Relaxed surfaces of MnGa4Co5 (R-3m)

Miller indices refer to the conventional cell with roughly a = 4.0 Å, c = 24.8 Å. A slab's termination, or an adsorbate's site, needn't be the most stable one. Unless it was free, the lattice is the bulk crystal's, which may come from another functional.

A (11-20) slab (50 Co, 40 Ga and 10 Mn atoms, net moment 5.4 μB), relaxed in r2SCAN:
100
Lattice="6.9992 0 0 -2.3331 16.5112 0 0 0 22.362" pbc="T T F"
Ga 5.89 3.254 6.997
Ga 3.453 4.989 6.973
Ga 1.214 11.522 6.973
Ga -1.224 13.257 6.997
Mn 3.5 0 7.117
Co 5.911 0.853 7.142
Ga 1.243 1.623 7.07
Ga 1.084 6.629 7.097
Mn -1.167 8.256 7.118
Ga 3.582 9.882 7.097
Ga 3.423 14.888 7.07
Co -1.245 15.658 7.142
Co 3.546 2.575 7.188
Co 1.18 4.105 7.173
Co 5.792 5.665 7.242
Co 3.413 7.388 7.152
Co 1.253 9.123 7.152
Co -1.126 10.846 7.242
Co 3.486 12.406 7.173
Co 1.121 13.936 7.188
Mn 0 0 9.139
Co 2.341 0.872 9.148
Ga 4.705 1.571 9.149
Ga -0.039 14.94 9.149
Co 2.325 15.639 9.148
Co 0.017 2.483 9.183
Ga 2.345 3.322 9.178
Co 4.694 4.136 9.16
Ga 0.03 4.934 9.181
Co 2.344 5.768 9.185
Ga 4.636 6.687 9.152
Co -0.009 7.383 9.156
Mn 2.333 8.256 9.153
Co 4.675 9.128 9.156
Ga 0.03 9.824 9.152
Co 2.322 10.744 9.185
Ga 4.636 11.577 9.181
Co -0.028 12.375 9.16
Ga 2.322 13.189 9.178
Co 4.65 14.028 9.183
Mn 3.5 0 11.181
Co 5.855 0.872 11.181
Ga 1.186 1.565 11.181
Co 3.517 2.511 11.181
Ga 5.85 3.3 11.181
Co 1.187 4.152 11.181
Ga 3.522 4.965 11.181
Co 5.84 5.747 11.181
Ga 1.172 6.694 11.181
Co 3.506 7.395 11.181
Mn -1.167 8.256 11.181
Co 1.16 9.116 11.181
Ga 3.494 9.817 11.181
Co -1.174 10.764 11.181
Ga 1.144 11.546 11.181
Co 3.479 12.359 11.181
Ga -1.183 13.211 11.181
Co 1.149 14 11.181
Ga 3.48 14.946 11.181
Co -1.189 15.639 11.181
Mn 0 0 13.223
Co 2.341 0.872 13.214
Ga 4.705 1.571 13.213
Co 0.017 2.483 13.179
Ga 2.345 3.322 13.184
Co 4.694 4.136 13.202
Ga 0.03 4.934 13.181
Co 2.344 5.768 13.177
Ga 4.636 6.687 13.21
Co -0.009 7.383 13.206
Mn 2.333 8.256 13.209
Co 4.675 9.128 13.206
Ga 0.03 9.824 13.21
Co 2.322 10.744 13.177
Ga 4.636 11.577 13.181
Co -0.028 12.375 13.202
Ga 2.322 13.189 13.184
Co 4.65 14.028 13.179
Ga -0.039 14.94 13.213
Co 2.325 15.639 13.214
Co 5.792 5.665 15.12
Co -1.126 10.846 15.12
Mn 3.5 0 15.245
Co 5.911 0.853 15.22
Co 3.546 2.575 15.174
Co 1.18 4.105 15.189
Co 3.413 7.388 15.21
Mn -1.167 8.256 15.244
Co 1.253 9.123 15.21
Co 3.486 12.406 15.189
Co 1.121 13.936 15.174
Co -1.245 15.658 15.22
Ga 1.243 1.623 15.292
Ga 1.084 6.629 15.265
Ga 3.582 9.882 15.265
Ga 3.423 14.888 15.292
Ga 5.89 3.254 15.365
Ga 3.453 4.989 15.389
Ga 1.214 11.522 15.389
Ga -1.224 13.257 15.365

A (11-20) slab with C added as an adsorbate (1 C, 50 Co, 40 Ga and 10 Mn atoms, net moment 3.6 μB), relaxed in r2SCAN with the first 60 atoms held:
101
Lattice="6.9992 0 0 -2.3331 16.5112 0 0 0 22.362" pbc="T T F"
Ga 5.89 3.254 5.747
Ga 3.453 4.989 5.723
Ga 1.214 11.522 5.723
Ga -1.224 13.257 5.747
Ga 1.243 1.623 5.82
Ga 1.084 6.629 5.847
Ga 3.582 9.882 5.847
Ga 3.423 14.888 5.82
Mn 3.5 0 5.867
Co 5.911 0.853 5.892
Co 3.546 2.575 5.938
Co 1.18 4.105 5.923
Co 3.413 7.388 5.902
Mn -1.167 8.256 5.868
Co 1.253 9.123 5.902
Co 3.486 12.406 5.923
Co 1.121 13.936 5.938
Co -1.245 15.658 5.892
Co 5.792 5.665 5.992
Co -1.126 10.846 5.992
Mn 0 0 7.889
Co 2.341 0.872 7.898
Ga 4.705 1.571 7.899
Co 0.017 2.483 7.933
Ga 2.345 3.322 7.928
Co 4.694 4.136 7.91
Ga 0.03 4.934 7.931
Co 2.344 5.768 7.935
Ga 4.636 6.687 7.902
Co -0.009 7.383 7.906
Mn 2.333 8.256 7.903
Co 4.675 9.128 7.906
Ga 0.03 9.824 7.902
Co 2.322 10.744 7.935
Ga 4.636 11.577 7.931
Co -0.028 12.375 7.91
Ga 2.322 13.189 7.928
Co 4.65 14.028 7.933
Ga -0.039 14.94 7.899
Co 2.325 15.639 7.898
Mn 3.5 0 9.931
Co 5.855 0.872 9.931
Ga 1.186 1.565 9.931
Co 3.517 2.511 9.931
Ga 5.85 3.3 9.931
Co 1.187 4.152 9.931
Ga 3.522 4.965 9.931
Co 5.84 5.747 9.931
Ga 1.172 6.694 9.931
Co 3.506 7.395 9.931
Mn -1.167 8.256 9.931
Co 1.16 9.116 9.931
Ga 3.494 9.817 9.931
Co -1.174 10.764 9.931
Ga 1.144 11.546 9.931
Co 3.479 12.359 9.931
Ga -1.183 13.211 9.931
Co 1.149 14 9.931
Ga 3.48 14.946 9.931
Co -1.189 15.639 9.931
Co 0.022 2.492 11.934
Ga 2.359 3.31 11.925
Co 4.696 4.134 11.946
Ga 0.021 4.943 11.929
Co 2.353 5.754 11.941
Ga 4.666 6.687 11.945
Mn 2.365 8.239 11.929
Ga 4.633 11.58 11.903
Ga 2.309 13.208 11.902
Co 4.636 14.026 11.938
Mn 0 0.004 11.968
Co 2.345 0.869 11.96
Ga 4.707 1.579 11.962
Co 0.025 7.399 11.988
Co 4.693 9.137 11.975
Ga 0.026 9.843 11.966
Co 2.31 10.739 11.97
Co -0.031 12.39 11.985
Ga -0.045 14.945 11.958
Co 2.325 15.646 11.967
Co 3.551 2.575 13.921
Co 1.177 4.076 13.935
Co 5.785 5.677 13.881
Co 3.456 7.399 13.926
Co -1.261 10.914 13.909
Co 3.479 12.428 13.923
Co 1.121 13.952 13.912
Mn 3.505 0.008 14.001
Co 5.909 0.859 13.962
Ga 1.249 1.616 14.042
Mn 5.832 8.229 14.048
Co 1.405 8.93 14.018
Co -1.238 15.67 13.959
Ga 5.885 3.263 14.123
Ga 3.45 4.988 14.137
Ga 1.09 6.545 14.064
Ga 3.591 9.894 14.079
Ga 1.227 11.541 14.121
Ga 3.428 14.902 14.054
Ga -1.239 13.29 14.177
C -0.001 9.865 14.465

A (11-20) slab with CH3 added as an adsorbate (1 C, 50 Co, 40 Ga, 3 H and 10 Mn atoms, net moment 4.5 μB), relaxed in r2SCAN with the first 60 atoms held:
104
Lattice="6.9992 0 0 -2.3331 16.5112 0 0 0 22.362" pbc="T T F"
Ga 5.89 3.254 5.747
Ga 3.453 4.989 5.723
Ga 1.214 11.522 5.723
Ga -1.224 13.257 5.747
Ga 1.243 1.623 5.82
Ga 1.084 6.629 5.847
Ga 3.582 9.882 5.847
Ga 3.423 14.888 5.82
Mn 3.5 0 5.867
Co 5.911 0.853 5.892
Co 3.546 2.575 5.938
Co 1.18 4.105 5.923
Co 3.413 7.388 5.902
Mn -1.167 8.256 5.868
Co 1.253 9.123 5.902
Co 3.486 12.406 5.923
Co 1.121 13.936 5.938
Co -1.245 15.658 5.892
Co 5.792 5.665 5.992
Co -1.126 10.846 5.992
Mn 0 0 7.889
Co 2.341 0.872 7.898
Ga 4.705 1.571 7.899
Co 0.017 2.483 7.933
Ga 2.345 3.322 7.928
Co 4.694 4.136 7.91
Ga 0.03 4.934 7.931
Co 2.344 5.768 7.935
Ga 4.636 6.687 7.902
Co -0.009 7.383 7.906
Mn 2.333 8.256 7.903
Co 4.675 9.128 7.906
Ga 0.03 9.824 7.902
Co 2.322 10.744 7.935
Ga 4.636 11.577 7.931
Co -0.028 12.375 7.91
Ga 2.322 13.189 7.928
Co 4.65 14.028 7.933
Ga -0.039 14.94 7.899
Co 2.325 15.639 7.898
Mn 3.5 0 9.931
Co 5.855 0.872 9.931
Ga 1.186 1.565 9.931
Co 3.517 2.511 9.931
Ga 5.85 3.3 9.931
Co 1.187 4.152 9.931
Ga 3.522 4.965 9.931
Co 5.84 5.747 9.931
Ga 1.172 6.694 9.931
Co 3.506 7.395 9.931
Mn -1.167 8.256 9.931
Co 1.16 9.116 9.931
Ga 3.494 9.817 9.931
Co -1.174 10.764 9.931
Ga 1.144 11.546 9.931
Co 3.479 12.359 9.931
Ga -1.183 13.211 9.931
Co 1.149 14 9.931
Ga 3.48 14.946 9.931
Co -1.189 15.639 9.931
Co 2.349 0.868 11.949
Co 0.023 2.471 11.932
Ga 2.348 3.323 11.928
Ga 0.029 4.93 11.927
Co 2.336 5.765 11.929
Co 2.311 10.746 11.936
Ga 4.632 11.561 11.934
Co -0.011 12.386 11.942
Co 4.657 14.009 11.929
Ga 4.713 1.572 11.973
Co 4.695 4.136 11.957
Ga 4.627 6.68 11.96
Co -0.02 7.38 11.956
Mn 2.318 8.251 11.958
Co 4.659 9.119 11.961
Ga 0.015 9.82 11.954
Ga 2.295 13.214 11.955
Ga -0.028 14.935 11.952
Co 2.326 15.653 11.956
Mn -2.316 16.496 11.988
Co 3.554 2.603 13.921
Co 1.179 4.099 13.933
Co 5.781 5.639 13.868
Co -1.162 10.767 13.903
Co 3.419 12.384 13.928
Mn 3.526 0.049 13.98
Co 5.937 0.817 13.985
Ga 1.271 1.62 14.028
Ga 1.068 6.625 14.016
Co 3.394 7.389 13.96
Mn 5.812 8.217 13.995
Co 1.221 9.128 13.961
Ga 3.545 9.866 14.019
Ga -1.295 13.147 14.008
Co 1.04 13.984 14.002
Ga 3.443 14.859 13.998
Ga 5.904 3.23 14.117
Ga 3.436 5.004 14.145
Ga 1.142 11.549 14.129
Co -1.142 15.616 14.096
C 0.276 15.305 15.604
H 0.781 14.338 15.874
H 0.89 16.084 16.091
H -0.666 15.284 16.179
